Relaxed surfaces of Ca4Fe14O25 (R32)

Miller indices refer to the conventional cell with roughly a = 6.0 Å, c = 47.4 Å. A slab's termination, or an adsorbate's site, needn't be the most stable one. Unless it was free, the lattice is the bulk crystal's, which may come from another functional.

A (0001) slab (4 Ca, 14 Fe and 25 O atoms, net moment 20.5 μB), relaxed in r2SCAN+U with the first 18 atoms held:
43
Lattice="5.9991 0 0 -2.9996 5.1985 0 0 0 29.2286" pbc="T T F"
O 2.94 0.102 12.236
O 4.425 2.46 12.243
O 1.638 2.565 12.236
O 2.999 5.176 12.207
Fe 4.43 0.818 13.234
Fe 1.514 0.915 13.232
Fe 3.056 3.393 13.232
O -0.001 1.596 14.49
O 2.999 1.708 14.494
O -1.595 4.365 14.488
O 1.597 4.362 14.489
Fe 0 3.44 14.998
Fe 3 5.174 15.696
Fe 2.999 1.708 16.394
O 1.405 0.783 16.903
O 4.597 0.787 16.903
O -0.001 3.44 16.898
O 2.999 3.552 16.901
O -2.852 5.172 7.282
O -0.099 3.294 7.382
O 2.726 2.107 7.595
Fe 0.923 1.692 7.783
Fe -1.991 3.488 7.764
Fe 1.273 4.665 7.754
O 1.235 5.081 9.632
O 0.775 1.546 9.664
O -1.998 3.694 9.692
Fe 2.985 5.168 10.311
Ca 3.005 1.709 10.471
Ca -0.003 3.449 10.981
Fe 0.067 1.745 18.196
Fe -1.5 4.228 18.198
Fe 1.438 4.347 18.203
O 1.434 2.694 19.147
O -1.358 2.572 19.161
O -0.071 5.043 19.164
O 3.005 5.178 19.172
Ca 2.994 1.699 20.52
Ca -0.008 3.426 20.978
Fe -2.98 5.187 21.246
O 0.924 1.429 21.582
O 3.713 3.661 21.596
O 1.343 5.173 21.598

A (0001) slab (8 Ca, 28 Fe and 50 O atoms, net moment 36 μB), relaxed in r2SCAN+U:
86
Lattice="6.0018 0 0 -0.0054 10.3924 0 0 0 30.9219" pbc="T T F"
Fe 5.998 0.041 7.734
O 4.558 0.834 8.742
O 0.001 8.768 8.739
O 1.44 0.844 8.751
O 3.003 3.514 8.866
O 5.986 3.464 8.874
O 1.509 6.083 8.854
O 4.412 6.085 8.859
O 2.994 8.696 8.884
Fe 3.01 1.753 9.524
Fe 5.972 6.956 9.497
Fe 4.499 4.342 9.771
Fe 1.481 4.354 9.76
Fe 2.979 6.945 9.759
Fe 0.02 1.824 9.949
Fe 1.541 9.5 9.918
Fe 4.433 9.517 9.925
O 2.967 0.048 10.935
O 4.499 2.544 10.926
O 1.524 2.618 10.935
O 5.94 5.174 10.91
O 1.543 7.763 10.912
O 4.539 7.832 10.918
O 0.006 0.007 11.006
O 2.988 5.203 10.981
Ca 0 6.909 12.533
Ca 2.995 1.748 12.568
Ca 5.997 3.488 12.641
Ca 3.005 8.642 12.681
Fe 6 0.002 12.903
Fe 3.001 5.201 12.857
O 4.24 0.039 13.535
O 0.9 1.512 13.539
O 3.853 3.652 13.509
O 1.252 5.245 13.535
O 3.924 6.69 13.532
O 0.847 8.827 13.498
O 5.981 3.478 15.231
O 2.978 8.657 15.209
Fe 0.992 1.734 15.462
O 3.01 1.751 15.462
Fe 4.007 3.482 15.459
Fe 1.007 5.2 15.46
O 0.012 6.947 15.461
Fe 4 6.931 15.461
Fe 1.007 8.667 15.461
Fe 4 10.384 15.465
O 3.015 5.188 15.713
O 0.011 10.367 15.692
O 0.903 1.956 17.384
O 4.222 3.427 17.417
O 0.845 5.016 17.395
O 3.927 7.171 17.39
O 1.235 8.614 17.416
O 3.845 10.192 17.386
Fe 0.001 3.466 18.02
Fe 3.005 8.659 18.066
Ca 3.01 5.215 18.241
Ca -0.005 10.366 18.283
Ca 2.995 1.716 18.356
Ca 0.001 6.947 18.389
O 0.003 3.457 19.917
O 2.985 8.653 19.942
O 1.52 0.843 19.988
O 4.497 0.913 19.993
O 2.96 3.409 19.995
O 4.539 6.02 20.002
O 1.542 6.087 20.002
O 5.93 8.679 20.017
Fe 0.015 1.638 20.974
Fe 4.431 4.337 20.997
Fe 1.539 4.355 21.005
Fe 2.973 6.91 21.161
Fe 1.473 9.501 21.164
Fe 4.491 9.513 21.153
Fe 3.002 1.71 21.401
Fe 5.964 6.899 21.424
O 2.992 5.161 22.037
O 1.501 7.769 22.065
O 4.404 7.769 22.065
O 2.995 10.341 22.057
O 5.977 10.391 22.05
O 1.433 2.617 22.174
O 4.553 2.627 22.179
O -0.002 5.087 22.183
Fe 5.991 3.423 23.189

A (0001) slab (8 Ca, 28 Fe and 50 O atoms, net moment 36 μB), relaxed in r2SCAN+U:
86
Lattice="6.0018 0 0 -0.0054 10.3924 0 0 0 30.9219" pbc="T T F"
Fe 0.018 0.033 7.734
O 1.469 0.85 8.728
O 4.577 0.832 8.739
O -0.002 8.759 8.728
O 0.03 3.442 8.85
O 3.122 3.542 8.881
O 4.46 5.966 8.9
O 1.475 6.064 8.855
O 2.998 8.674 8.892
Fe 3.033 1.733 9.518
Fe 5.982 6.958 9.503
Fe 1.517 4.343 9.728
Fe 4.543 4.322 9.806
Fe 2.973 6.918 9.768
Fe 0.058 1.818 9.922
Fe 1.547 9.473 9.927
Fe 4.44 9.498 9.925
O 2.978 0.064 10.918
O 1.554 2.617 10.916
O 4.511 2.606 10.886
O 5.855 5.113 10.915
O 1.488 7.778 10.941
O 4.546 7.833 10.935
O 0.006 0.025 11.003
O 2.935 5.214 11.004
Ca 5.978 6.927 12.542
Ca 2.985 1.75 12.562
Ca 5.992 3.472 12.656
Ca 2.984 8.639 12.675
Fe 2.981 5.201 12.865
Fe 5.984 10.391 12.894
O 4.229 0.043 13.531
O 0.899 1.505 13.535
O 3.842 3.646 13.506
O 1.221 5.241 13.525
O 3.898 6.696 13.538
O 0.83 8.831 13.513
O 5.967 3.468 15.224
O 2.96 8.665 15.218
Fe 0.981 1.735 15.462
O 2.998 1.751 15.461
Fe 3.993 3.479 15.459
Fe 0.989 5.197 15.454
Fe 3.981 6.931 15.462
O 5.997 6.947 15.462
Fe 0.989 8.67 15.469
Fe 3.986 10.387 15.463
O 2.996 5.18 15.705
O -0.003 10.377 15.7
O 0.902 1.963 17.389
O 4.21 3.423 17.42
O 0.827 5.011 17.381
O 3.901 7.165 17.385
O 1.205 8.617 17.427
O 3.834 10.198 17.389
Fe 5.991 3.469 18.029
Fe 2.985 8.66 18.057
Ca 2.99 5.217 18.248
Ca 5.992 10.383 18.268
Ca 2.986 1.714 18.361
Ca 5.979 6.929 18.38
O 0.004 3.439 19.92
O 2.934 8.645 19.919
O 1.55 0.845 20.006
O 4.508 0.855 20.031
O 2.971 3.395 20.012
O 4.545 6.022 19.988
O 1.488 6.072 19.973
O 5.846 8.741 20.013
Fe 0.053 1.645 20.999
Fe 1.546 4.382 20.995
Fe 4.438 4.357 20.999
Fe 4.534 9.531 21.118
Fe 2.969 6.937 21.152
Fe 1.509 9.512 21.195
Fe 3.028 1.73 21.404
Fe 5.973 6.897 21.42
O 2.996 5.183 22.03
O 4.452 7.886 22.026
O 3.114 10.313 22.042
O 0.027 0.021 22.072
O 1.469 7.79 22.063
O 1.463 2.611 22.196
O 4.573 2.629 22.183
O 5.999 5.095 22.195
Fe 0.013 3.428 23.188

A (11-20) slab (16 Ca, 56 Fe and 100 O atoms, net moment 80 μB), relaxed in r2SCAN+U with the first 65 atoms held:
172
Lattice="10.397 0 0 3.4574 15.9019 0 0 0 27.211" pbc="T T F"
O 5.071 3.46 12.045
O 8.783 12.442 12.045
Fe 0 0 12.105
Fe 6.932 0.698 12.104
O 3.465 1.202 12.104
O 8.776 1.205 12.104
O 10.395 3.488 12.104
Ca 6.928 4.803 12.103
Ca 3.46 5.241 12.106
Fe 10.392 5.429 12.103
O 3.441 7.716 12.112
O 6.927 7.951 12.081
O 10.414 8.186 12.112
Fe 3.463 10.473 12.103
Ca 10.394 10.661 12.106
Ca 6.927 11.099 12.103
O 3.46 12.413 12.104
O 5.079 14.696 12.104
O 10.389 14.7 12.104
Fe 6.923 15.204 12.104
Fe 1.78 2.464 12.161
Fe 12.074 13.438 12.161
O 8.817 6.022 12.9
O 5.037 9.88 12.9
O 1.488 5.991 13.079
Fe 1.729 7.951 13.126
Fe 5.221 7.951 13.087
Fe 8.634 7.95 13.087
O 12.367 9.911 13.079
O 5.29 6.023 13.341
O 8.565 9.879 13.341
O 0.808 1.208 13.509
Fe 4.356 2.462 13.535
O 2.714 3.453 13.53
O 11.141 12.449 13.53
Fe 9.499 13.44 13.535
O 13.046 14.694 13.509
Fe 9.457 2.464 13.618
Fe 4.397 13.438 13.618
O 6.011 1.207 13.702
O 7.807 3.46 13.743
O 6.047 12.442 13.743
O 7.844 14.695 13.702
O 10.27 3.46 15.044
O 3.584 12.442 15.044
Fe 5.199 0 15.105
Fe 1.733 0.698 15.104
O 3.577 1.205 15.104
O 8.664 1.202 15.103
O 5.196 3.488 15.103
Ca 1.729 4.803 15.103
Ca 8.659 5.241 15.106
Fe 5.193 5.429 15.103
O 8.639 7.716 15.111
O 1.729 7.951 15.08
O 5.215 8.186 15.111
Fe 8.661 10.473 15.103
Ca 5.195 10.661 15.106
Ca 12.125 11.099 15.103
O 8.658 12.413 15.103
O 5.191 14.7 15.103
O 10.277 14.696 15.104
Fe 12.121 15.204 15.104
Fe 6.979 2.464 15.16
Fe 6.876 13.438 15.16
O 8.032 3.285 7.626
O 5.823 12.616 7.626
O 0.824 1.314 7.656
O 13.03 14.588 7.656
Fe 9.658 2.25 7.832
Fe 4.197 13.652 7.832
Fe 1.792 0.727 9.087
O 3.683 1.075 9.117
Fe 7.074 2.643 9.137
O 10.343 3.523 9.051
O 5.331 3.578 9.101
Ca 8.708 5.273 9.052
Ca 5.146 10.629 9.052
O 8.524 12.324 9.101
O 3.512 12.379 9.051
Fe 6.781 13.259 9.137
O 10.171 14.827 9.117
Fe 12.062 15.175 9.087
O 8.639 1.207 9.156
Ca 1.718 4.885 9.242
Fe 5.219 5.428 9.232
Fe 8.635 10.474 9.232
Ca 12.136 11.017 9.242
O 5.216 14.695 9.156
O 8.671 7.774 9.286
O 1.729 7.951 9.254
O 5.184 8.128 9.286
Fe 5.199 0 9.416
O 3.618 5.95 9.866
O 10.236 9.952 9.866
O 6.762 5.951 10.005
O 7.092 9.951 10.005
Fe 10.42 7.931 10.107
Fe 3.434 7.971 10.107
Fe 6.927 7.951 10.139
O 10.486 5.957 10.315
O 3.368 9.945 10.315
O 6.065 1.314 10.487
Fe 4.298 2.521 10.54
O 8.004 3.562 10.484
O 5.85 12.34 10.484
Fe 9.556 13.381 10.54
O 7.79 14.588 10.487
Fe 9.598 2.467 10.606
Fe 4.256 13.435 10.606
O 0.817 1.227 10.701
O 2.615 3.447 10.665
O 11.239 12.455 10.665
O 13.038 14.675 10.701
O 3.619 6.024 15.823
O 10.235 9.877 15.823
O 6.702 5.967 16.042
Fe 10.418 7.947 16.031
Fe 3.436 7.955 16.031
Fe 6.927 7.951 16.001
O 7.152 9.935 16.042
O 10.472 6.015 16.383
O 3.383 9.887 16.383
O 6.018 1.226 16.46
O 7.836 14.676 16.46
Fe 4.31 2.512 16.607
O 7.888 3.462 16.593
O 5.967 12.44 16.593
Fe 9.545 13.39 16.607
O 0.863 1.303 16.673
Fe 9.567 2.574 16.691
Fe 4.288 13.328 16.691
O 12.992 14.598 16.673
O 2.701 3.57 16.783
O 11.153 12.332 16.783
Fe 0 0 17.763
O 3.424 7.665 17.945
O 6.927 7.951 17.864
O 10.43 8.237 17.945
O 3.463 1.195 17.994
O 10.391 14.707 17.994
Fe 7.016 0.728 18.085
O 8.898 1.07 18.051
O 5.132 3.52 18.051
O 10.553 3.545 18.075
O 3.302 12.357 18.075
O 8.722 12.381 18.051
O 4.957 14.832 18.051
Fe 6.839 15.174 18.085
Fe 1.86 2.608 18.151
Ca 6.895 5.026 18.193
Fe 10.407 5.44 18.218
Fe 3.447 10.462 18.218
Ca 6.959 10.876 18.193
Fe 11.995 13.294 18.151
Ca 3.49 5.225 18.478
Ca 10.364 10.677 18.478
Fe 5.223 7.943 18.81
Fe 1.729 7.951 18.795
Fe 8.631 7.959 18.81
O 8.81 6.088 18.928
O 5.044 9.814 18.928
O 1.488 6.135 19.158
O 12.366 9.767 19.158
Fe 4.514 2.233 19.34
Fe 9.34 13.669 19.34
O 5.319 6.243 19.364
O 8.535 9.659 19.364
O 6.066 1.303 19.511
O 7.788 14.599 19.511
O 2.874 3.142 19.643
O 10.98 12.76 19.643

A (01-18) slab (12 Ca, 42 Fe and 75 O atoms, net moment 60 μB), relaxed in r2SCAN+U with the first 46 atoms held:
129
Lattice="6.0018 0 0 -0.0144 21.0947 0 0 0 26.6294" pbc="T T F"
O 0.962 8.755 11.285
O 0.801 3.473 11.427
Fe 3.984 6.013 11.495
O 0.011 6.161 11.683
O -0.007 11.636 11.836
O 2.93 11.743 11.767
Fe 1.505 13.027 11.803
Fe 4.423 12.962 11.875
O 2.992 14.498 12.032
Ca 0 1.347 12.059
O 5.99 14.421 12.113
O 2.987 17.526 12.226
Ca 2.997 9.507 12.278
O -0.011 17.449 12.306
Fe 4.503 18.921 12.537
Fe 1.419 18.985 12.464
O 2.988 20.311 12.501
O 5.929 20.207 12.578
O 2.977 4.683 12.665
Fe 0.987 4.845 12.836
O 3.797 7.345 12.902
O 3.964 2.099 13.051
Ca -0.003 8.037 13.298
Fe 2.991 15.931 13.281
Fe 3 0.681 13.775
O 4.634 9.943 13.822
O 1.415 9.875 13.9
Fe 0.049 11.239 13.851
O 1.396 12.825 13.946
O 4.591 12.822 13.947
O 1.238 1.191 14.092
O 0.01 3.732 14.112
Fe 4.031 3.721 14.127
Fe -0.009 14.266 14.128
O 1.219 6.27 14.184
O 1.395 15.707 14.311
O 4.589 15.708 14.309
Fe 0.045 17.292 14.403
O 4.627 18.581 14.432
O 1.41 18.657 14.356
Fe 3 6.758 14.479
Fe 2.993 12.602 14.974
Ca 5.986 20.494 14.959
O 3.965 5.341 15.202
O 3.805 0.059 15.344
Fe 0.985 2.599 15.412
O 0.024 15.27 7.605
O 3.686 7.02 7.662
O 2.964 9.516 7.983
O 3.033 15.084 7.969
Fe 1.133 9.207 8.073
Fe 1.477 16.427 8.089
Fe 4.566 16.432 8.081
O 3.018 17.638 8.216
O 0.014 17.792 8.23
Ca 3.042 4.974 8.333
Ca 0.043 13.182 8.439
O -0.012 21.036 8.399
O 2.95 2.578 8.499
O 2.99 21.091 8.47
Fe 4.487 1.265 8.623
O 5.989 2.545 8.585
Fe 1.494 1.235 8.678
Fe 3.948 8.198 8.849
O 5.879 8.011 8.878
O 0.627 10.887 8.911
O 1.054 5.416 9.182
Fe -0.004 19.358 9.266
Ca 2.942 11.365 9.439
Fe 0.02 4.019 9.793
O 4.393 13.184 9.905
O 1.629 13.329 9.91
Fe 3.053 14.643 9.857
O 1.592 16.182 10.07
O 4.451 16.161 10.068
O 4.272 4.594 10.188
Fe 0.992 7.052 10.183
O 3.004 7.104 10.227
Fe 3.001 17.751 10.17
O 4.198 9.608 10.282
O 1.584 19.129 10.385
O 4.411 19.128 10.388
Fe 3.037 20.722 10.436
O 4.403 1.044 10.504
Fe 5.956 10.151 10.538
O 1.657 0.965 10.571
Ca 2.996 2.829 11.033
Fe 0.02 16.033 11.106
O 2.962 2.836 15.531
O 3.019 8.25 15.692
Fe 4.516 9.673 15.717
Fe 1.471 9.641 15.78
O 5.965 8.309 15.866
O 3.001 10.999 15.993
O 0.002 11.072 15.95
Ca 0.015 5.746 16.067
Ca 2.966 19.032 16.086
O 2.976 14.011 16.192
O 5.976 14.06 16.153
Fe 4.434 15.519 16.416
O 5.974 16.829 16.423
Fe 1.458 15.484 16.486
O 2.919 16.736 16.524
O 5.953 1.383 16.599
Fe 3.885 1.533 16.69
O 0.91 3.876 16.976
O 0.872 19.72 17.128
Ca 2.988 4.717 17.302
Fe -0.005 12.495 17.299
Fe 5.695 18.362 17.539
Fe 3.039 7.858 17.637
O 1.496 6.749 17.729
O 2.842 0.581 17.789
O 4.58 6.743 17.83
Fe 0.012 8.068 17.807
O 1.642 9.381 17.861
O 4.367 9.398 17.857
Fe 1.109 0.28 18.016
O 4.212 3.082 17.964
Fe 3.008 10.894 17.971
Fe 5.978 2.757 18.208
O 1.647 12.251 18.181
O 4.349 12.262 18.192
Fe 2.993 13.768 18.171
O 4.07 18.62 18.206
O 4.35 15.111 18.311
O 1.625 15.093 18.365
Ca 3.038 16.818 18.833
O 0.483 1.418 19.294

A (01-12) slab (12 Ca, 42 Fe and 75 O atoms, net moment 60 μB), relaxed in r2SCAN+U:
129
Lattice="6.0018 0 0 -0.009 16.2757 0 0 0 29.7141" pbc="T T F"
Ca 5.947 3.672 7.572
O 3.797 4.482 7.568
O 1.293 1.655 7.851
O 2.991 13.212 7.91
O 5.973 13.013 8.048
O 4.803 1.757 8.076
O 0.012 5.957 8.275
Fe 4.126 6.08 8.347
O 4.19 8.047 8.421
Fe 1.57 11.99 8.466
Fe 4.385 11.951 8.504
Fe 3 15.013 8.487
Fe 0.061 0.696 8.598
Fe 5.854 8.681 8.698
O 2.943 10.713 8.651
Ca 2.996 2.805 9.011
O 5.971 10.552 8.96
O 1.28 15.52 9.202
O 4.719 15.54 9.191
O 1.022 3.905 9.643
Fe 5.985 14.095 9.713
Fe 1.055 5.863 9.838
O 3.005 5.966 9.912
O 0.928 7.886 9.928
Ca 2.972 8.992 10.267
O 1.419 12.692 10.334
O 4.564 12.695 10.339
O 2.951 1.122 10.62
O 0.015 1.222 10.595
Fe 0 3.109 10.971
O 4.236 3.693 10.953
Fe 0.043 11.226 10.961
Fe 4.456 0.032 11.137
Fe 1.509 0.005 11.23
Fe 2.994 13.036 11.365
Fe 4.001 5.555 11.518
O 4.616 10.103 11.536
O 0.027 5.764 11.582
O -0.006 14.873 11.608
O 1.437 10.099 11.652
O 3 14.883 11.72
O 3.821 7.436 12.045
Ca 0.014 8.184 12.064
Ca 3.003 2.54 12.573
O 0.816 3.299 12.645
O 5.992 12.129 12.874
O 4.429 0.632 12.955
O 2.994 12.114 13.023
O 1.647 0.604 13.055
O 2.99 4.95 13.138
Fe 1.003 5.178 13.21
Fe -0.005 13.991 13.303
Fe 4.506 10.735 13.382
Fe 1.426 10.726 13.488
O 1.238 7.082 13.691
Fe 3.018 7.662 13.7
Fe 3.055 15.738 13.654
O 5.934 9.606 13.971
O 2.998 9.562 14.105
Ca 0.009 1.739 14.195
O 1.587 14.298 14.324
O 4.406 14.3 14.324
O 3.975 2.867 14.693
O 0.011 4.816 14.839
Fe 4.042 4.815 14.857
Fe 3 12.951 14.859
O 3.977 6.761 15.02
O 1.588 11.604 15.391
O 4.407 11.605 15.391
Ca 0.008 7.89 15.522
O 3.003 0.067 15.609
O 5.945 0.028 15.749
Fe 3.017 1.967 16.015
O 1.256 2.574 16.035
Fe 3.058 10.164 16.063
Fe 1.426 15.178 16.23
Fe 4.506 15.17 16.334
Fe -0.004 11.912 16.413
Fe 1.001 4.448 16.501
O 3.026 4.674 16.588
O 1.644 9.017 16.663
O 2.995 13.791 16.693
O 4.425 8.997 16.76
O -0.008 13.774 16.839
O 0.811 6.292 17.077
Ca 3.005 7.089 17.147
Ca 0.016 1.442 17.662
O 3.826 2.154 17.682
O 3.005 11.024 17.992
O 0 11.033 18.108
O 1.437 15.804 18.064
O 0.001 3.856 18.153
Fe 4.01 4.076 18.187
O 4.617 15.79 18.181
Fe 2.999 12.869 18.352
Fe 1.507 9.627 18.489
Fe 4.455 9.599 18.58
Fe 0.005 6.523 18.742
O 4.222 5.966 18.77
Fe 0.046 14.673 18.756
O 0.016 8.408 19.118
O 2.949 8.515 19.099
Ca 2.982 0.636 19.438
O 1.425 13.214 19.383
O 4.569 13.207 19.38
O 0.936 1.746 19.79
O 3.012 3.672 19.764
Fe 1.073 3.768 19.883
Fe 5.992 11.809 20.008
O 1.033 5.727 20.061
O 1.289 10.387 20.513
O 4.726 10.363 20.526
Ca 3.005 6.824 20.7
O 5.973 15.351 20.76
Fe 5.871 0.944 21.025
Fe 0.064 8.929 21.12
O 2.95 15.197 21.069
Fe 3.008 10.892 21.231
Fe 4.391 13.955 21.213
O 4.223 1.611 21.272
Fe 1.577 13.916 21.252
Fe 4.138 3.541 21.357
O 0.058 3.684 21.484
O 4.81 7.865 21.646
O 5.98 12.891 21.67
O 2.997 12.694 21.806
O 1.3 7.973 21.863
O 3.795 5.132 22.14
Ca 5.959 5.946 22.146

A (11-23) slab (16 Ca, 56 Fe and 100 O atoms, net moment 80 μB), relaxed in r2SCAN+U with the first 83 atoms held:
172
Lattice="10.397 0 0 -1.7412 16.1823 0 0 0 29.1596" pbc="T T F"
Fe 1.78 2.411 11.973
O 5.071 3.411 12.044
O -0.002 3.428 12.107
O 5.942 12.525 12.221
Ca 6.928 4.72 12.35
Ca 3.46 5.15 12.434
O 0.849 12.479 12.43
Fe 4.3 13.498 12.41
Fe -0.005 5.335 12.466
Fe -0.801 13.48 12.492
O 7.848 14.735 12.617
O 2.645 14.7 12.807
O 3.441 7.581 12.898
O 6.927 7.818 12.911
O 0.016 8.043 12.985
O 0.808 0.926 13.065
O 6.011 0.89 13.254
Fe 4.356 2.154 13.323
Fe 9.457 2.141 13.405
O 8.817 5.77 13.359
Fe 3.463 10.292 13.401
Ca -0.003 10.476 13.438
O 2.714 3.129 13.501
O 1.488 5.707 13.529
Ca 6.927 10.907 13.517
O 7.807 3.096 13.712
O 8.783 12.237 13.708
O 5.29 5.689 13.793
O 3.46 12.199 13.761
Fe 1.729 7.624 13.939
Fe 5.221 7.632 13.9
Fe 8.634 7.631 13.9
Fe 1.677 13.195 14.007
O 5.037 9.561 14.074
O -0.008 14.445 14.185
O 5.079 14.442 14.185
O 1.97 9.558 14.256
Fe 6.923 14.94 14.279
Fe 3.457 15.626 14.409
Fe 1.733 0.13 14.538
O 8.565 9.479 14.507
O 3.577 0.629 14.631
O 8.664 0.626 14.631
Fe 6.979 1.855 14.92
O -0.127 2.855 14.991
O 5.196 2.872 15.054
O 0.744 11.969 15.169
Ca 1.729 4.164 15.297
Ca 8.659 4.594 15.381
Fe 5.193 4.779 15.413
O 6.047 11.923 15.377
Fe -0.898 12.942 15.358
Fe 4.397 12.924 15.439
O 2.649 14.179 15.565
O 8.639 7.025 15.846
O 7.844 14.144 15.754
O 1.729 7.262 15.859
O 5.215 7.487 15.933
O 6.007 0.37 16.013
O 0.812 0.334 16.202
Fe 9.554 1.598 16.27
O 3.619 5.214 16.307
Fe 8.661 9.736 16.348
Fe 4.259 1.585 16.353
O 7.912 2.573 16.449
Ca 5.195 9.92 16.386
O 6.686 5.151 16.477
Ca 1.728 10.351 16.464
O 2.609 2.54 16.66
O 0.091 5.133 16.74
O 8.658 11.643 16.709
O 3.584 11.681 16.656
Fe 0.022 7.076 16.848
Fe 3.435 7.075 16.848
Fe 6.927 7.068 16.886
O -0.162 9.005 17.022
Fe 6.876 12.639 16.955
O -0.12 13.886 17.132
O 5.191 13.889 17.132
O 7.168 9.002 17.203
Fe 1.724 14.384 17.227
Fe 8.656 15.07 17.357
O 3.366 8.923 17.455
Fe 9.186 3.612 7.579
O 7.577 4.46 7.826
O 0.028 4.742 8.159
O 8.718 2.149 8.637
Fe 6.992 3.124 9.196
O 5.171 3.963 9.197
Ca 8.682 5.913 9.438
O 5.917 13.255 9.44
Ca 1.725 5.312 9.486
Fe 5.191 5.76 9.599
Fe 4.273 14.207 9.743
O 2.735 15.177 9.752
O 6.111 1.657 10.154
O 8.662 8.151 10.182
O 1.736 8.401 10.164
O 5.191 8.619 10.23
O 3.625 6.295 10.322
O 0.702 1.432 10.44
Fe 9.497 2.474 10.458
Fe 4.36 2.665 10.479
O 8.134 3.873 10.544
O 6.675 6.243 10.509
Ca 5.194 11.05 10.456
Fe 8.655 10.893 10.615
O 2.636 3.606 10.657
Ca 1.749 11.384 10.716
O 3.561 12.737 10.732
O 0.124 6.16 10.796
O 8.567 12.719 10.83
Fe 0.037 8.165 10.97
Fe 3.455 8.224 10.959
Fe 6.903 8.198 11.007
O -0.155 10.206 11.108
Fe 6.868 13.661 11.055
O 7.126 10.196 11.276
O -0.074 14.985 11.336
O 5.212 15.01 11.284
Fe 1.743 15.502 11.264
Fe 6.88 0.713 11.577
O 8.742 1.117 11.638
O 3.507 1.212 11.624
O 3.383 10.135 11.559
Fe -1.554 16.157 11.554
O 8.817 0.021 17.403
Fe 5.301 15.774 17.423
O 3.54 0.031 17.558
Fe 1.643 1.4 17.914
O 0.041 2.43 17.891
O 5.096 2.323 17.973
Ca 6.899 3.72 18.331
Fe -0.825 12.329 18.319
Fe -0.02 4.217 18.428
O 0.778 11.283 18.356
O 6.034 11.522 18.435
Fe 4.211 12.297 18.394
O 7.882 13.561 18.478
Ca 3.443 3.977 18.555
O 3.409 6.466 18.678
O 6.934 6.824 18.729
O 2.6 13.55 18.735
O 0.018 6.978 18.776
O -0.76 15.926 18.874
O 4.344 16.102 19.022
Fe 4.342 0.978 19.105
O 8.777 4.697 19.283
O 2.75 1.869 19.438
Fe 3.439 9.125 19.38
O 1.46 4.713 19.506
Ca 6.998 9.345 19.492
Fe 1.712 6.549 19.562
Fe 5.196 6.515 19.576
Fe 8.652 6.532 19.614
Ca -0.022 9.283 19.634
O 3.316 11.025 19.589
O 8.683 11.064 19.558
O 5.309 4.742 19.702
Fe 1.641 11.933 19.883
Fe 6.784 12.814 19.892
O 5.013 8.356 20.018
Fe 3.665 14.667 19.969
Fe 0.382 15.189 20.031
O 0.028 13.359 20.07
O 5.011 13.43 20.075
O 1.959 8.299 20.192
O 8.61 8.11 20.48
O 2.116 15.609 20.519
Fe -1.021 12.005 21.102
O 0.604 11.08 21.215
O 7.735 12.713 21.441

A (10-14) slab (12 Ca, 42 Fe and 75 O atoms, net moment 60 μB), relaxed in r2SCAN+U:
129
Lattice="6.0018 0 0 -0.0036 17.344 0 0 0 31.2891" pbc="T T F"
O 0.163 5.703 7.666
Fe 5.832 4.07 8.4
O 4.118 3.443 8.512
Fe 0.11 7.132 8.807
O 0.002 9.092 9.528
Fe 0.002 10.949 9.451
O 5.965 1.601 9.594
Fe 4.087 1.761 9.577
O 5.962 14.299 9.634
Ca 2.957 5.044 9.742
O 1.528 11.896 9.733
O 4.601 6.721 9.84
O 4.488 11.894 9.762
O 3.73 0.021 9.882
O 0.861 4.08 9.925
O 1.498 6.805 10.03
O 2.986 9.32 10.029
Ca 5.887 16.591 10.245
Fe 1.345 13.601 10.746
Fe 3.009 11.077 10.774
Fe 4.628 13.629 10.805
Fe 4.452 8.375 10.905
Fe 1.001 2.389 10.957
O 2.981 2.582 10.962
Fe 1.485 8.47 11.047
Ca 5.998 5.578 11.488
O 1.422 15.235 11.727
O 3 12.919 11.805
O 4.636 15.287 11.816
O 0.955 0.7 11.927
O 3.813 4.975 11.903
O 0.002 12.881 12.046
Ca 2.986 16.883 12.049
O 5.919 7.896 12.057
O 1.555 10.329 12.087
O 4.42 10.345 12.108
O 3 7.891 12.299
Fe 3.982 3.126 12.538
O 0.001 3.339 12.476
Fe 5.993 11.102 12.818
Fe 0.053 14.805 13.036
Fe 2.995 6.143 13.092
O 4.218 1.304 13.167
O 1.219 5.667 13.421
Fe 5.988 0.82 13.498
Fe 3.056 9.597 13.455
Fe 2.995 13.163 13.738
Fe 0.981 3.815 14.122
O 2.964 3.604 14.197
Ca 5.995 7.455 14.348
O 5.987 16.381 14.266
O 1.395 13.973 14.408
O 4.593 13.973 14.405
O 2.932 16.389 14.372
O 2.992 11.429 14.518
O 1.633 9.033 14.631
O 3.994 6.203 14.653
O 4.411 9.067 14.735
O 5.989 11.447 14.684
O 0.795 1.95 14.76
Ca 2.989 1.315 15.159
Fe 4.409 15.772 15.447
Fe 1.523 15.811 15.534
Fe 4.03 4.517 15.642
O 5.993 4.516 15.622
Fe 5.995 13.194 15.657
Fe 1.521 10.58 15.775
Fe 4.411 10.618 15.867
Ca 2.991 7.731 16.131
O 3.99 2.841 16.647
O 0.798 7.082 16.572
O 5.99 14.941 16.625
O 4.406 17.325 16.572
O 1.638 0.011 16.677
O 2.991 14.959 16.788
O 2.929 10.006 16.935
O 1.395 12.414 16.903
O 4.595 12.412 16.907
Ca 5.996 1.581 16.952
O 5.992 10.005 17.045
O 2.992 5.44 17.093
Fe 0.978 5.219 17.15
Fe 2.996 13.228 17.569
Fe 5.985 8.22 17.806
O 1.235 3.404 17.854
Fe 3.055 16.802 17.862
O 4.194 7.771 18.099
Fe 2.988 2.891 18.21
Fe 0.059 11.578 18.28
Fe 5.996 15.284 18.492
Fe 3.982 5.908 18.721
O 5.961 5.717 18.797
O 2.998 1.152 19.016
O 5.924 1.152 19.249
O 4.421 16.038 19.197
O 1.557 16.055 19.221
Ca 2.994 9.495 19.253
O 0.007 13.5 19.263
O 3.803 4.056 19.423
O 0.904 8.353 19.419
O 4.644 11.093 19.501
O 3.005 13.463 19.503
O 1.43 11.146 19.59
Ca 5.984 3.455 19.785
Fe 1.476 0.566 20.284
O 2.984 6.502 20.251
Fe 1.023 6.64 20.304
Fe 4.471 0.661 20.424
Fe 4.634 12.757 20.506
Fe 3.013 15.309 20.533
Fe 1.351 12.787 20.563
Ca 5.909 9.803 21.084
O 1.503 2.235 21.286
O 0.891 4.939 21.253
O 2.989 17.062 21.284
O 3.778 9.014 21.423
O 4.599 2.317 21.484
O 4.493 14.489 21.544
Ca 2.959 3.967 21.577
O 1.532 14.489 21.574
Fe 4.069 7.265 21.703
O 5.97 12.085 21.678
O 0.028 7.307 21.847
O 0.003 17.293 21.752
Fe 0.006 15.442 21.851
Fe 0.119 2.048 22.523
O 4.081 5.63 22.733
Fe 5.874 5.208 22.788
O 0.207 3.558 23.553
